Computed properties of LaY2Ni4Zn2 (C2/m)

The starting structure is a guess, made by putting other elements into another crystal's structure, and relaxing or resizing it with learned potentials.

The geometry is from r2SCAN (our DFT code, 500 eV cutoff) under symmetry constraints. Single-point runs followed with the hybrid HSE06 (our DFT code). Values from PBEsol (our DFT code) and the machine-learned potential SevenNet-0 follow a separate relaxation.

Computing times, on virtual CPUs of a shared AMD EPYC server
Method | k-points | One run
r2SCAN (our DFT code) | 8×8×4 | 90 s on 1 CPU
r2SCAN (VASP) | 8×8×4 | not given
PBEsol (our DFT code) | 8×8×4 | 65 s on 1 CPU
r2SCAN (our DFT code, second run) | 8×8×4 | 2.3 min on 2 CPUs
HSE06 (our DFT code) | 8×8×4 | 2 min on 8 CPUs
HSEsol (our DFT code) | 8×8×4 | 2.4 min on 8 CPUs
SevenNet-0 | n/a | under 1 s on 1 CPU
One run is the wall time to compute the 9-atom cell from scratch, at fixed geometry with those k-points, plus any analysis of its bands, orbitals and charges, which differs between methods.

The properties listed below are for a state with no moment on Ni. HSE06 tends to make a metal's bands too wide and its moments too large, so a GGA is often nearer to measurement. The density of states is a broadened average over interpolated bands, and can be 20% or more from the value at the Fermi level itself.

The crystal is monoclinic (C2/m). Its primitive cell in POSCAR format:
LaY2Ni4Zn2
1.0
4.8691 -2.0716 -0.0267
4.8691 2.0716 -0.0267
-1.0574 0 8.0802
Ni Zn Y La
4 2 2 1
Direct
0.0843 0.0843 0.6301
0.9157 0.9157 0.3699
0.2613 0.2613 0.9139
0.7387 0.7387 0.0861
0.3189 0.3189 0.2254
0.6811 0.6811 0.7746
0.3733 0.3733 0.6168
0.6267 0.6267 0.3832
0 0 0

At 0 K, PBEsol finds no imaginary vibration at the zone centre.

Property | Method and value
Formation energy (eV/atom) | r2SCAN gives −0.406, PBEsol gives −0.418, SevenNet-0 gives −0.436
Volume per atom (Å³) | r2SCAN gives 18.10, PBEsol gives 17.60, SevenNet-0 gives 18.41
Bulk modulus (GPa) | PBEsol gives 98, SevenNet-0 gives 85
Density of states at E_F (states/eV per atom) | r2SCAN gives 0.66, HSE06 gives 0.52, PBEsol gives 0.71
Shear modulus (GPa) | PBEsol gives 34, SevenNet-0 gives 20
Debye temperature from elasticity (K) | PBEsol gives 280, SevenNet-0 gives 220
Highest phonon at Γ (cm⁻¹) | PBEsol gives 263, SevenNet-0 gives 217

It has no band gap in r2SCAN. It has none in HSE06 or HSEsol either.